Relaxed structures from a DFT study of these cases:
- an O vacancy with added 2 F near the interface of amorphous SiO2 on amorphous InGaZnO4 (model 2)
- an O vacancy near the interface of amorphous SiO2 on amorphous InGaZnO4 (model 2)

They can include metastable forms and reference structures, such as a clean host or a free molecule. Learned potentials proposed many of the starting structures, and made any amorphous part.

A periodic cell (F2Ga20In20O149Si35Zn20, charge +2), relaxed in r2SCAN:
246
Lattice="11 0 0 0 11 0 0 0 26.7144" pbc="T T T"
In 8.361 5.715 0.017
In 0.02 9.055 0.084
Zn 9.029 1.186 0.225
O 6.994 1.428 0.176
O 3.546 9.048 0.181
O 7.248 3.917 0.533
Zn 10.743 3.532 0.597
O 6.717 6.873 0.737
Zn 5.889 0.121 0.926
O 6.827 9.457 0.908
Ga 2.576 10.526 1.124
O 9.758 10.597 1.068
Zn 2.666 7.577 1.247
O 9.781 7.908 1.374
Zn 2.363 2.552 1.682
O 3.952 6.239 1.675
O 4.253 0.058 1.816
O 9.565 2.427 1.803
O 1.462 9.196 1.835
O 1.041 4.078 2.007
O 9.096 5.355 2.049
O 1.65 0.855 2.213
Zn 10.723 6.563 2.323
In 8.468 9.244 2.311
Zn 10.57 0.755 2.483
In 7.9 3.44 2.576
In 5.728 6.649 2.567
O 1.508 6.853 2.913
O 3.513 3.301 2.972
In 2.835 5.235 3.165
O 6.624 2.031 3.425
O 7.474 7.64 3.45
Ga 4.601 10.26 3.478
O 6.771 5.074 3.615
O 8.992 10.868 3.561
Ga 1.628 8.602 3.653
O 3.542 8.766 3.708
In 0.068 3.615 3.777
Ga 8.514 5.993 3.798
O 6.417 10.197 3.755
Zn 4.813 2.387 4.004
O 0.146 1.626 4.237
Zn 1.938 0.864 4.327
O 9.155 4.063 4.381
O 4.448 6.246 4.389
O 10.1 6.726 4.389
O 3.892 0.612 4.528
Ga 7.35 0.692 4.484
O 0.899 10.027 4.64
O 1.554 4.656 5.051
Zn 6.923 8.663 5.121
Zn 10.064 0.002 5.202
Ga 5.751 5.149 5.299
Ga 3.735 7.711 5.422
O 1.802 7.785 5.528
O 4.59 3.636 5.597
O 8.678 1.324 5.702
O 5.06 9.01 5.935
O 8.432 9.531 6.012
Ga 2.777 3.645 6.112
In 0.249 6.336 6.116
O 6.652 6.755 6.108
O 6.234 0.934 6.231
O 2.31 1.838 6.213
In 9.059 3.292 6.413
O 7.062 4.245 6.364
In 4.365 0.022 6.536
Ga 1.115 9.475 6.477
O 0.003 10.991 6.93
O 3.984 6.669 6.993
O 9.56 5.344 7.062
Zn 6.138 2.706 7.16
Ga 7.773 5.838 7.277
O 2.713 9.89 7.26
Zn 7.9 0.454 7.369
Ga 0.887 1.524 7.402
O 10.893 8.335 7.446
O 10.876 3.047 7.455
Zn 5.558 7.749 7.485
Ga 9.067 8.844 7.567
O 2.798 4.122 7.881
O 8.007 2.337 8.132
O 1.061 6.101 8.175
Ga 2.956 5.987 8.331
O 8.211 7.423 8.364
O 4.404 0.639 8.593
O 8.397 10.15 8.737
Zn 0.113 4.473 8.777
Zn 3.351 2.513 8.864
O 5.364 3.043 8.883
O 7.22 5.245 8.992
O 5.426 8.805 9
O 1.67 1.472 9.075
Ga 0.671 7.836 9.231
In 3.52 9.728 9.195
O 2.587 7.743 9.509
Ga 5.626 4.663 9.655
O 4.207 5.791 9.734
Ga 8.548 2.751 9.839
Ga 8.717 6.183 9.831
O 0.562 9.616 10.005
Zn 9.855 10.557 9.991
O 9.897 1.514 10.173
O 9.472 4.409 10.161
O 10.325 7.11 10.234
In 6.998 8.903 10.331
In 5.223 1.3 10.503
Ga 0.641 1.992 10.498
O 1.011 3.834 10.715
O 3.77 2.779 10.826
O 7.268 2.243 11.109
Ga 3.718 7.085 11.097
O 3.527 10.646 11.071
O 7.89 7.091 11.223
O 6.141 10.607 11.314
F 6.121 4.841 11.46
O 8.754 9.72 11.465
Ga 2.672 3.937 11.664
O 5.343 7.867 11.773
In 1.579 10.149 11.761
Zn 10.565 4.651 11.926
O 0.919 1.136 12.077
O 3.042 5.696 12.18
O 2.732 8.284 12.218
In 9.673 7.968 12.28
In 7.734 0.432 12.356
O 10.845 6.316 12.778
In 4.401 9.614 12.777
Zn 6.813 3.318 12.877
In 6.705 6.505 12.879
Zn 1.534 7.046 13.188
O 0.318 9.055 13.294
O 6.242 1.582 13.444
O 2.276 3.567 13.396
O 7.978 4.805 13.469
O 10.21 3.507 13.575
F 5.129 3.989 13.616
O 9.13 0.756 13.742
O 2.452 10.453 13.782
In 0.816 2.13 13.899
O 8.202 7.661 13.884
In 3.511 5.056 14.27
O 5.215 6.53 14.345
O 5.505 10.332 14.312
Si 9.055 4.157 14.548
Si 1.148 9.845 14.497
Si 5.601 0.876 14.778
O 0.202 0.078 14.995
O 2.245 6.561 15.039
Si 9.557 0.06 15.111
O 4.179 1.549 15.202
O 8.116 3.076 15.318
Si 8.185 8.195 15.425
O 8.918 9.619 15.365
O 1.633 2.419 15.702
O 9.734 5.043 15.733
Si 5.285 7.35 15.758
O 4.014 8.351 15.799
O 1.406 8.908 15.772
O 6.641 8.179 15.921
O 6.615 1.082 16.044
Si 3.156 2.381 16.126
Si 2.516 7.785 16.101
O 3.79 3.976 16.177
O 9.247 0.966 16.397
Si 7.945 1.915 16.444
O 8.975 7.335 16.52
O 5.06 6.197 16.882
Si 9.349 5.878 17.089
Si 4.596 4.747 17.415
O 3.141 1.883 17.65
O 2.454 7.452 17.663
O 5.857 3.877 17.844
O 7.977 2.512 17.936
O 8.111 5.17 17.854
O 10.507 6.095 18.192
O 0.724 0.744 18.432
Si 7.346 3.889 18.48
O 3.606 4.854 18.657
Si 2.007 1.728 18.788
Si 2.513 7.886 19.226
O 1.399 3.151 19.257
O 9.857 9.738 19.297
O 2.923 9.427 19.463
Si 10.835 0.026 19.597
Si 10.811 6.496 19.746
O 1.071 7.495 19.818
O 2.887 1.047 19.971
O 3.6 7.036 20.046
O 7.345 3.896 20.09
Si 3.769 5.445 20.165
O 9.89 1.102 20.382
O 0.101 5.096 20.53
O 9.639 7.378 20.463
Si 2.535 10.58 20.544
Si 9.27 8.95 20.636
Si 1.251 3.951 20.657
O 5.233 5.243 20.744
O 0.938 10.514 20.683
O 2.639 4.705 21.042
O 7.678 9.023 21.005
Si 6.492 4.465 21.348
Si 9.384 0.556 21.831
O 0.988 2.82 21.789
O 9.802 9.938 21.878
O 7.763 0.514 21.961
O 3.181 10.449 21.994
O 7.372 5.499 22.199
O 5.904 3.264 22.26
Si 7.227 9.986 22.259
O 5.638 9.856 22.364
O 10.046 1.48 22.98
Si 4.385 10.61 23.03
Si 0.468 2.236 23.186
O 4.848 1.117 23.368
O 9.625 4.954 23.392
O 8.88 7.38 23.398
Si 8.275 5.864 23.478
Si 5.312 2.634 23.6
O 7.816 9.681 23.758
O 1.396 1.198 24.051
O 3.967 3.382 24.192
O 0.49 3.462 24.237
O 0.939 6.008 24.298
Si 8.882 8.648 24.402
O 3.888 9.94 24.417
Si 10.788 4.878 24.483
O 6.458 2.784 24.759
O 3.216 7.359 24.841
O 7.523 5.602 24.863
O 10.293 9.22 24.889
Si 2.052 6.378 25.41
Si 4.012 8.668 25.387
O 5.595 8.328 25.471
Si 1.215 1.268 25.666
Si 3.473 3.534 25.716
O 8.195 8.112 25.815
O 2.75 4.962 25.938
O 10.227 4.903 26.036
O 10.797 1.83 26.223
O 2.389 2.365 26.274
O 1.537 10.818 26.312
Si 6.362 2.879 26.371
Si 6.762 8.223 26.548
O 1.296 7.157 26.619
O 4.763 3.172 26.684

A periodic cell (F2Ga20In20O149Si35Zn20), relaxed in r2SCAN:
246
Lattice="11 0 0 0 11 0 0 0 26.7144" pbc="T T T"
In 8.394 5.758 0.072
In 10.996 9.036 0.072
Zn 9.03 1.16 0.239
O 6.988 1.432 0.163
O 3.53 9.05 0.159
O 7.256 3.93 0.529
Zn 10.734 3.514 0.615
O 6.711 6.889 0.734
O 6.81 9.469 0.904
Zn 5.9 0.151 0.991
O 9.748 10.551 1.001
Ga 2.55 10.516 1.115
Zn 2.663 7.559 1.24
O 9.743 7.824 1.311
Zn 2.361 2.548 1.717
O 3.962 6.239 1.685
O 4.232 0.047 1.806
O 9.551 2.41 1.797
O 1.443 9.174 1.818
O 1.029 4.074 2.012
O 9.082 5.327 2.082
O 1.628 0.85 2.163
Zn 10.712 6.557 2.349
In 8.495 9.238 2.276
Zn 10.569 0.729 2.455
In 7.901 3.436 2.588
In 5.726 6.662 2.583
O 1.493 6.831 2.941
O 3.536 3.323 2.962
In 2.843 5.241 3.184
O 6.61 2.008 3.38
O 7.472 7.644 3.45
Ga 4.567 10.263 3.478
O 6.759 5.072 3.633
Ga 1.621 8.587 3.641
O 8.943 10.831 3.551
O 3.528 8.758 3.703
O 6.373 10.195 3.744
In 0.066 3.612 3.79
Ga 8.499 5.989 3.824
Zn 4.818 2.397 4.013
Zn 1.923 0.827 4.257
O 0.176 1.645 4.267
Ga 7.366 0.67 4.443
O 9.154 4.073 4.401
O 4.444 6.26 4.406
O 10.073 6.742 4.415
O 3.858 0.631 4.499
O 0.915 10.017 4.621
O 1.55 4.639 5.079
Zn 6.889 8.69 5.107
Zn 10.088 0.107 5.162
Ga 5.739 5.153 5.319
Ga 3.718 7.723 5.437
O 1.789 7.78 5.544
O 4.576 3.648 5.596
O 8.636 1.362 5.665
O 5.025 9.028 5.945
Ga 2.775 3.628 6.142
In 0.245 6.333 6.118
O 6.653 6.753 6.118
O 8.317 9.57 6.091
O 6.183 0.938 6.224
O 2.386 1.808 6.318
In 9.055 3.267 6.427
O 7.053 4.242 6.387
In 4.291 0.085 6.524
Ga 1.087 9.486 6.465
O 10.991 10.985 6.94
O 3.983 6.679 7.007
O 9.562 5.328 7.097
Zn 6.159 2.677 7.18
Zn 7.875 0.408 7.304
Ga 7.764 5.824 7.291
O 2.687 9.884 7.266
Ga 0.898 1.494 7.424
O 10.866 8.333 7.446
O 10.897 3.032 7.452
Zn 5.563 7.774 7.473
Ga 9.045 8.846 7.577
O 2.798 4.138 7.904
O 8.045 2.296 8.137
O 1.058 6.113 8.183
Ga 2.956 5.991 8.338
O 8.201 7.415 8.376
O 4.387 0.627 8.601
Zn 0.089 4.482 8.742
O 8.383 10.142 8.776
Zn 3.316 2.512 8.878
O 5.377 3.027 8.899
O 7.218 5.234 9.018
O 5.421 8.772 9.029
O 1.637 1.452 9.122
Ga 0.66 7.835 9.225
In 3.529 9.725 9.182
O 2.582 7.746 9.525
Ga 5.615 4.645 9.659
O 4.212 5.796 9.745
Ga 8.548 2.754 9.827
Ga 8.718 6.185 9.83
O 0.55 9.606 10.023
Zn 9.86 10.564 9.987
O 9.48 4.411 10.161
O 10.326 7.103 10.242
O 9.87 1.513 10.261
In 7.027 8.929 10.307
In 5.234 1.323 10.458
Ga 0.622 2 10.531
O 3.775 2.783 10.848
O 1.008 3.838 10.751
O 7.27 2.273 11.118
Ga 3.721 7.096 11.095
O 3.528 10.639 11.07
O 7.894 7.099 11.228
O 6.152 10.633 11.302
F 6.09 4.85 11.487
O 8.764 9.723 11.49
Ga 2.675 3.931 11.676
O 5.346 7.875 11.788
In 1.587 10.152 11.76
Zn 10.576 4.696 11.917
O 0.928 1.139 12.107
O 3.055 5.698 12.186
O 2.735 8.286 12.234
In 7.761 0.461 12.324
In 9.688 7.96 12.272
In 4.419 9.633 12.753
Zn 6.812 3.332 12.856
O 10.82 6.317 12.851
In 6.707 6.524 12.873
Zn 1.527 7.043 13.169
O 0.316 9.075 13.301
O 2.304 3.573 13.421
O 6.266 1.591 13.453
O 7.981 4.818 13.478
O 10.216 3.509 13.583
F 5.189 4.013 13.717
O 9.113 0.757 13.764
O 2.459 10.462 13.796
In 0.833 2.151 13.91
O 8.192 7.679 13.898
In 3.527 5.08 14.255
O 5.492 10.341 14.321
O 5.221 6.564 14.356
Si 9.062 4.165 14.544
Si 1.152 9.854 14.497
Si 5.611 0.885 14.772
O 0.203 0.08 15.014
Si 9.561 0.064 15.122
O 2.261 6.568 15.05
O 4.194 1.569 15.204
O 8.125 3.092 15.333
Si 8.184 8.205 15.433
O 8.924 9.624 15.402
O 1.633 2.401 15.729
O 9.74 5.043 15.743
Si 5.29 7.37 15.77
O 4.019 8.367 15.839
O 1.409 8.917 15.779
O 6.644 8.198 15.953
O 6.619 1.088 16.052
Si 3.161 2.393 16.122
Si 2.517 7.793 16.102
O 3.784 3.993 16.183
O 9.25 0.973 16.411
Si 7.949 1.922 16.443
O 8.969 7.336 16.532
O 5.071 6.209 16.893
Si 9.353 5.881 17.088
Si 4.599 4.758 17.41
O 3.174 1.904 17.654
O 2.443 7.449 17.667
O 5.86 3.889 17.847
O 7.973 2.514 17.943
O 8.124 5.174 17.873
O 10.519 6.102 18.188
O 0.747 0.751 18.418
Si 7.348 3.893 18.484
O 3.616 4.862 18.662
Si 2.028 1.739 18.774
Si 2.516 7.888 19.222
O 1.41 3.157 19.252
O 9.877 9.742 19.274
O 2.929 9.431 19.452
Si 10.851 0.033 19.578
Si 10.818 6.499 19.741
O 1.081 7.495 19.831
O 2.9 1.054 19.962
O 3.609 7.044 20.046
O 7.34 3.901 20.096
Si 3.776 5.452 20.167
O 9.902 1.111 20.354
O 9.644 7.386 20.448
O 0.102 5.095 20.523
Si 2.546 10.588 20.532
Si 9.28 8.96 20.616
Si 1.255 3.953 20.654
O 0.949 10.521 20.669
O 5.234 5.249 20.759
O 2.638 4.716 21.039
O 7.687 9.037 20.974
Si 6.487 4.455 21.362
Si 9.389 0.568 21.804
O 0.993 2.818 21.778
O 9.811 9.953 21.848
O 7.767 0.524 21.915
O 3.198 10.451 21.976
O 5.888 3.242 22.246
O 7.356 5.472 22.236
Si 7.239 9.997 22.237
O 5.649 9.859 22.337
O 10.042 1.493 22.951
Si 4.397 10.602 23.023
Si 0.467 2.241 23.183
O 4.865 1.105 23.366
O 9.627 4.974 23.397
O 8.829 7.392 23.37
Si 8.267 5.867 23.509
Si 5.316 2.627 23.607
O 7.84 9.713 23.726
O 1.39 1.201 24.037
O 3.967 3.369 24.182
O 0.484 3.471 24.218
O 0.945 6.001 24.285
Si 8.879 8.652 24.389
O 3.888 9.923 24.389
Si 10.786 4.884 24.493
O 6.467 2.796 24.751
O 3.217 7.354 24.815
O 10.313 9.167 24.847
O 7.551 5.615 24.907
Si 2.058 6.375 25.4
Si 4.004 8.663 25.383
O 5.587 8.325 25.456
Si 1.214 1.264 25.662
Si 3.474 3.524 25.713
O 8.171 8.153 25.794
O 2.762 4.959 25.917
O 10.236 4.899 26.042
O 10.796 1.833 26.201
O 2.391 2.362 26.252
O 1.54 10.806 26.276
Si 6.376 2.89 26.372
Si 6.747 8.239 26.547
O 1.302 7.145 26.604
O 4.771 3.174 26.668

A periodic cell (F2Ga20In20O149Si35Zn20), relaxed in r2SCAN:
246
Lattice="11 0 0 0 11 0 0 0 26.7144" pbc="T T T"
O 6.983 1.44 0.143
In 8.386 5.788 0.1
In 10.993 9.023 0.067
Zn 9.018 1.144 0.228
O 3.513 9.031 0.162
O 7.247 3.945 0.536
Zn 10.706 3.504 0.609
O 6.695 6.909 0.761
O 6.801 9.489 0.9
Zn 5.911 0.184 1.031
O 9.745 10.535 0.985
Ga 2.543 10.516 1.104
Zn 2.657 7.542 1.255
O 9.731 7.792 1.289
Zn 2.332 2.576 1.71
O 4.224 0.031 1.8
O 9.525 2.391 1.777
O 3.975 6.258 1.768
O 1.424 9.179 1.808
O 0.997 4.083 1.993
O 1.617 0.86 2.135
O 9.056 5.325 2.101
Zn 10.697 6.527 2.348
In 8.489 9.222 2.258
Zn 10.558 0.73 2.442
In 7.898 3.438 2.591
In 5.74 6.662 2.644
O 1.482 6.824 2.919
O 3.508 3.338 2.961
O 6.6 1.982 3.322
In 2.859 5.265 3.264
O 7.482 7.642 3.459
Ga 4.561 10.246 3.472
O 8.94 10.809 3.532
Ga 1.576 8.589 3.626
O 6.743 5.064 3.676
O 3.493 8.762 3.717
O 6.37 10.181 3.711
In 0.087 3.624 3.791
Ga 8.485 5.971 3.862
Zn 4.815 2.391 3.968
Zn 1.922 0.818 4.217
O 0.186 1.656 4.258
Ga 7.353 0.659 4.413
O 9.169 4.055 4.389
O 10.067 6.721 4.427
O 3.85 0.629 4.47
O 4.415 6.259 4.559
O 0.894 10.044 4.599
Zn 10.098 0.101 5.132
O 1.57 4.635 5.09
Zn 6.897 8.688 5.112
Ga 5.749 5.126 5.417
O 1.701 7.806 5.484
Ga 3.664 7.798 5.462
O 8.636 1.329 5.625
O 4.597 3.588 5.569
O 5.051 9.053 5.926
Ga 2.801 3.6 6.135
In 0.243 6.345 6.133
O 6.735 6.747 6.107
O 8.316 9.553 6.124
O 6.19 0.919 6.181
O 2.421 1.786 6.338
In 9.089 3.211 6.393
O 7.152 4.18 6.356
In 4.278 0.098 6.499
Ga 1.06 9.479 6.453
O 10.964 10.97 6.934
O 9.596 5.289 7.129
Zn 6.191 2.645 7.153
O 3.666 7.163 7.204
Zn 7.88 0.354 7.266
Ga 7.769 5.752 7.328
O 2.645 9.931 7.252
Ga 0.917 1.448 7.418
O 10.923 2.992 7.409
Zn 5.557 7.706 7.43
O 10.857 8.313 7.467
F 5.24 5.295 7.592
Ga 9.033 8.792 7.597
O 2.78 4.142 7.888
O 8.067 2.229 8.117
O 1.054 6.112 8.223
Ga 2.961 5.974 8.368
O 8.213 7.342 8.404
O 4.455 0.506 8.581
Zn 0.023 4.491 8.634
Zn 3.323 2.495 8.848
O 8.364 10.088 8.8
O 5.389 2.945 8.894
O 1.674 1.432 9.104
O 7.328 5.084 9.113
O 5.443 8.595 9.08
In 3.58 9.6 9.115
Ga 0.653 7.807 9.251
Ga 5.562 4.692 9.391
O 2.544 7.738 9.69
Ga 8.6 2.718 9.788
O 4.09 5.672 9.896
Ga 8.752 6.128 9.857
Zn 9.82 10.582 10.019
O 0.467 9.56 10.053
O 9.95 1.509 10.181
O 9.573 4.358 10.166
O 10.336 7.058 10.288
In 7.064 8.917 10.276
In 5.284 1.301 10.373
Ga 0.685 1.996 10.521
O 3.743 2.628 10.825
O 1.099 3.795 10.866
O 3.513 10.516 11.023
O 7.353 2.18 11.098
Ga 3.682 7.07 11.19
O 7.882 7.07 11.211
O 6.109 10.604 11.288
O 8.724 9.715 11.535
Ga 2.806 3.902 11.651
F 5.943 4.759 11.707
In 1.593 10.102 11.711
Zn 10.658 4.695 11.898
O 5.309 7.826 11.916
O 0.912 1.085 12.091
In 9.691 7.947 12.247
O 3.02 5.66 12.298
In 7.621 0.374 12.435
O 2.731 8.258 12.376
Zn 7.048 3.345 12.666
In 6.721 6.477 12.837
In 4.408 9.65 12.758
O 10.794 6.295 12.892
Zn 1.466 7.058 13.228
O 0.313 9.073 13.297
O 2.653 3.37 13.424
O 6.156 1.883 13.474
O 8.071 4.765 13.481
O 10.353 3.496 13.616
O 8.983 0.767 13.827
O 2.451 10.53 13.787
In 0.975 2.105 13.865
O 8.223 7.597 13.869
O 5.654 10.501 14.161
In 3.433 5.052 14.309
O 5.303 6.169 14.423
Si 1.154 9.876 14.467
Si 9.183 4.149 14.555
Si 5.628 1.015 14.747
O 0.172 0.082 14.982
Si 9.531 0.035 15.128
O 2.163 6.49 15.131
O 4.166 1.509 15.257
O 8.277 3.094 15.397
Si 8.187 8.15 15.387
O 8.925 9.569 15.354
O 4.045 8.217 15.593
O 1.645 2.478 15.722
O 9.817 5.089 15.732
Si 5.309 7.209 15.708
O 1.464 8.934 15.738
O 6.611 8.123 15.798
O 6.627 1.184 16.03
Si 3.164 2.393 16.145
Si 2.536 7.78 16.061
O 3.883 3.966 16.174
O 9.229 0.876 16.465
Si 8.002 1.919 16.471
O 8.909 7.32 16.553
O 5.086 6.211 16.964
Si 9.385 5.881 17.088
Si 4.639 4.738 17.447
O 2.575 7.556 17.644
O 3.157 1.935 17.68
O 5.902 3.887 17.897
O 8.19 5.128 17.881
O 8.001 2.482 17.982
O 10.55 6.148 18.177
O 0.743 0.776 18.422
Si 7.4 3.872 18.52
O 3.609 4.842 18.657
Si 2.01 1.768 18.801
Si 2.578 7.929 19.219
O 1.391 3.187 19.265
O 9.864 9.77 19.272
O 2.997 9.461 19.494
Si 10.85 0.048 19.581
Si 10.852 6.545 19.729
O 1.122 7.537 19.774
O 2.883 1.088 19.988
O 3.637 7.039 20.036
O 7.393 3.898 20.13
Si 3.788 5.447 20.162
O 9.916 1.132 20.363
O 9.682 7.421 20.448
O 0.131 5.15 20.523
Si 9.283 8.986 20.62
O 0.956 10.509 20.648
Si 2.554 10.614 20.556
Si 1.256 3.984 20.671
O 5.258 5.226 20.714
O 2.655 4.724 21.047
O 7.691 9.047 20.978
Si 6.497 4.45 21.372
Si 9.384 0.589 21.808
O 0.975 2.855 21.79
O 9.816 9.977 21.849
O 7.762 0.537 21.902
O 3.186 10.5 22.008
O 5.879 3.239 22.24
Si 7.232 10.011 22.236
O 7.329 5.481 22.261
O 5.64 9.874 22.326
O 10.028 1.517 22.956
Si 4.402 10.616 23.043
Si 0.454 2.263 23.193
O 4.889 1.108 23.399
O 9.612 4.994 23.405
O 8.8 7.409 23.369
Si 8.25 5.883 23.529
Si 5.32 2.639 23.616
O 7.834 9.736 23.724
O 1.383 1.217 24.028
O 3.963 3.377 24.178
O 0.466 3.486 24.232
O 0.935 6.007 24.287
Si 8.86 8.664 24.395
O 3.892 9.925 24.399
Si 10.768 4.899 24.506
O 6.474 2.835 24.748
O 3.206 7.359 24.798
O 10.302 9.163 24.843
O 7.545 5.635 24.93
Si 2.055 6.378 25.396
Si 3.994 8.658 25.387
O 5.574 8.313 25.46
Si 1.212 1.266 25.658
Si 3.471 3.529 25.712
O 8.15 8.172 25.798
O 2.769 4.97 25.915
O 10.219 4.912 26.052
O 10.789 1.825 26.192
O 2.383 2.371 26.242
O 1.547 10.806 26.256
Si 6.377 2.906 26.372
O 1.305 7.145 26.603
Si 6.728 8.249 26.56
O 4.768 3.177 26.662

A periodic cell (F2Ga20In20O149Si35Zn20), relaxed in r2SCAN:
246
Lattice="11 0 0 0 11 0 0 0 26.7144" pbc="T T T"
In 8.405 5.754 0.074
In 0.005 9.03 0.071
Zn 9.038 1.153 0.237
O 6.996 1.427 0.161
O 3.539 9.044 0.158
O 7.264 3.926 0.53
Zn 10.742 3.508 0.616
O 6.722 6.885 0.735
O 6.818 9.464 0.904
Zn 5.909 0.147 0.989
O 9.757 10.544 1
Ga 2.559 10.51 1.114
Zn 2.674 7.553 1.24
O 9.751 7.816 1.308
Zn 2.37 2.543 1.717
O 3.973 6.233 1.685
O 4.241 0.042 1.805
O 9.557 2.402 1.793
O 1.452 9.169 1.818
O 1.036 4.068 2.013
O 9.093 5.321 2.082
O 1.637 0.844 2.162
Zn 10.723 6.551 2.347
In 8.505 9.233 2.275
Zn 10.578 0.725 2.454
In 7.911 3.43 2.589
In 5.737 6.656 2.583
O 1.504 6.825 2.941
O 3.544 3.317 2.963
In 2.855 5.237 3.184
O 6.62 2.003 3.379
O 7.483 7.639 3.451
Ga 4.577 10.257 3.477
O 6.77 5.067 3.633
Ga 1.631 8.582 3.641
O 8.954 10.825 3.55
O 3.538 8.753 3.703
O 6.383 10.19 3.745
In 0.079 3.609 3.795
Ga 8.51 5.983 3.824
Zn 4.829 2.391 4.012
Zn 1.933 0.821 4.254
O 0.187 1.641 4.266
Ga 7.377 0.665 4.442
O 9.165 4.067 4.402
O 4.455 6.255 4.406
O 10.085 6.736 4.415
O 3.868 0.626 4.498
O 0.925 10.012 4.621
O 1.562 4.635 5.082
Zn 6.9 8.685 5.107
Zn 10.099 0.103 5.161
Ga 5.75 5.148 5.319
Ga 3.729 7.718 5.437
O 1.8 7.775 5.544
O 4.588 3.643 5.596
O 8.647 1.357 5.665
O 5.035 9.023 5.945
Ga 2.787 3.623 6.144
In 0.257 6.329 6.119
O 6.664 6.748 6.119
O 8.327 9.565 6.092
O 6.193 0.933 6.224
O 2.398 1.804 6.319
In 9.066 3.262 6.428
O 7.064 4.237 6.387
In 4.301 0.081 6.523
Ga 1.097 9.481 6.464
O 0.001 10.98 6.94
O 3.994 6.674 7.008
O 9.573 5.324 7.096
Zn 6.171 2.672 7.18
Zn 7.886 0.403 7.304
Ga 7.775 5.819 7.292
O 2.697 9.879 7.266
Ga 0.909 1.489 7.424
O 10.877 8.328 7.446
O 10.908 3.027 7.452
Zn 5.574 7.77 7.473
Ga 9.056 8.842 7.578
O 2.81 4.133 7.905
O 8.056 2.291 8.138
O 1.069 6.108 8.184
Ga 2.968 5.986 8.339
O 8.212 7.41 8.376
O 4.399 0.622 8.601
Zn 0.101 4.477 8.743
O 8.395 10.138 8.777
Zn 3.326 2.506 8.879
O 5.388 3.022 8.899
O 7.23 5.229 9.018
O 5.432 8.766 9.031
O 1.647 1.446 9.123
Ga 0.671 7.83 9.225
In 3.54 9.72 9.183
O 2.593 7.742 9.526
Ga 5.626 4.641 9.659
O 4.223 5.791 9.746
Ga 8.559 2.749 9.828
Ga 8.729 6.18 9.831
O 0.561 9.601 10.024
Zn 9.872 10.559 9.988
O 9.491 4.406 10.162
O 10.338 7.098 10.243
O 9.88 1.508 10.262
In 7.039 8.925 10.307
In 5.246 1.318 10.459
Ga 0.633 1.995 10.532
O 3.785 2.777 10.849
O 1.02 3.833 10.751
O 7.281 2.268 11.119
Ga 3.733 7.091 11.097
O 3.539 10.634 11.071
O 7.905 7.095 11.228
O 6.163 10.628 11.303
F 6.103 4.846 11.486
O 8.776 9.719 11.49
Ga 2.686 3.926 11.677
O 5.356 7.87 11.79
In 1.599 10.147 11.761
Zn 10.588 4.691 11.918
O 0.939 1.134 12.108
O 3.066 5.694 12.187
O 2.747 8.281 12.236
In 7.774 0.457 12.325
In 9.701 7.955 12.272
In 4.431 9.629 12.753
Zn 6.821 3.327 12.857
O 10.832 6.312 12.852
In 6.72 6.52 12.873
Zn 1.538 7.038 13.17
O 0.328 9.071 13.303
O 2.309 3.571 13.421
O 6.281 1.585 13.456
O 7.988 4.812 13.481
O 10.223 3.503 13.584
F 5.189 3.999 13.708
O 9.126 0.75 13.767
O 2.471 10.457 13.797
In 0.842 2.146 13.912
O 8.205 7.675 13.898
In 3.536 5.074 14.257
O 5.505 10.335 14.322
O 5.235 6.553 14.357
Si 9.071 4.159 14.545
Si 1.164 9.85 14.498
Si 5.624 0.878 14.774
O 0.215 0.075 15.017
Si 9.573 0.058 15.125
O 2.271 6.562 15.052
O 4.207 1.562 15.206
O 8.135 3.086 15.337
Si 8.196 8.199 15.434
O 8.937 9.618 15.406
O 1.646 2.396 15.729
O 9.751 5.036 15.743
Si 5.303 7.362 15.77
O 4.032 8.359 15.837
O 1.423 8.912 15.78
O 6.657 8.191 15.952
O 6.63 1.08 16.054
Si 3.174 2.388 16.122
Si 2.53 7.788 16.102
O 3.799 3.987 16.183
O 9.262 0.967 16.413
Si 7.96 1.915 16.446
O 8.98 7.33 16.532
O 5.085 6.203 16.895
Si 9.365 5.874 17.088
Si 4.611 4.752 17.411
O 3.186 1.899 17.655
O 2.457 7.446 17.668
O 7.983 2.507 17.946
O 5.87 3.884 17.853
O 8.136 5.166 17.874
O 10.531 6.095 18.188
O 0.758 0.746 18.416
Si 7.359 3.887 18.487
O 3.624 4.859 18.66
Si 2.039 1.734 18.773
Si 2.528 7.883 19.224
O 1.42 3.152 19.251
O 9.887 9.738 19.272
O 2.943 9.426 19.456
Si 10.862 0.028 19.576
Si 10.829 6.494 19.741
O 1.091 7.493 19.829
O 2.91 1.05 19.962
O 3.618 7.038 20.049
O 7.355 3.896 20.099
Si 3.786 5.446 20.166
O 9.913 1.106 20.352
O 9.655 7.381 20.446
O 0.116 5.092 20.523
Si 2.557 10.584 20.533
Si 9.29 8.955 20.613
Si 1.266 3.947 20.654
O 0.96 10.516 20.667
O 5.246 5.242 20.753
O 2.651 4.707 21.04
O 7.697 9.032 20.972
Si 6.497 4.449 21.363
Si 9.399 0.563 21.802
O 1.002 2.812 21.777
O 9.821 9.948 21.846
O 7.777 0.52 21.911
O 3.207 10.453 21.979
O 5.896 3.236 22.245
O 7.362 5.467 22.24
Si 7.248 9.993 22.234
O 5.658 9.855 22.333
O 10.052 1.487 22.95
Si 4.408 10.598 23.024
Si 0.476 2.236 23.182
O 4.88 1.099 23.372
O 9.634 4.97 23.398
O 8.837 7.388 23.37
Si 8.275 5.863 23.511
Si 5.326 2.623 23.608
O 7.85 9.71 23.723
O 1.399 1.195 24.036
O 3.975 3.363 24.182
O 0.493 3.465 24.217
O 0.953 5.996 24.285
Si 8.888 8.649 24.387
O 3.898 9.916 24.388
Si 10.794 4.878 24.493
O 6.477 2.797 24.751
O 3.225 7.348 24.815
O 10.322 9.163 24.846
O 7.561 5.613 24.91
Si 2.066 6.369 25.4
Si 4.013 8.656 25.382
O 5.596 8.317 25.457
Si 1.224 1.258 25.662
Si 3.483 3.519 25.713
O 8.18 8.153 25.793
O 2.77 4.953 25.917
O 10.245 4.892 26.043
O 10.805 1.827 26.2
O 2.4 2.356 26.252
O 1.549 10.8 26.275
Si 6.385 2.887 26.372
Si 6.756 8.235 26.547
O 1.311 7.139 26.604
O 4.78 3.17 26.668
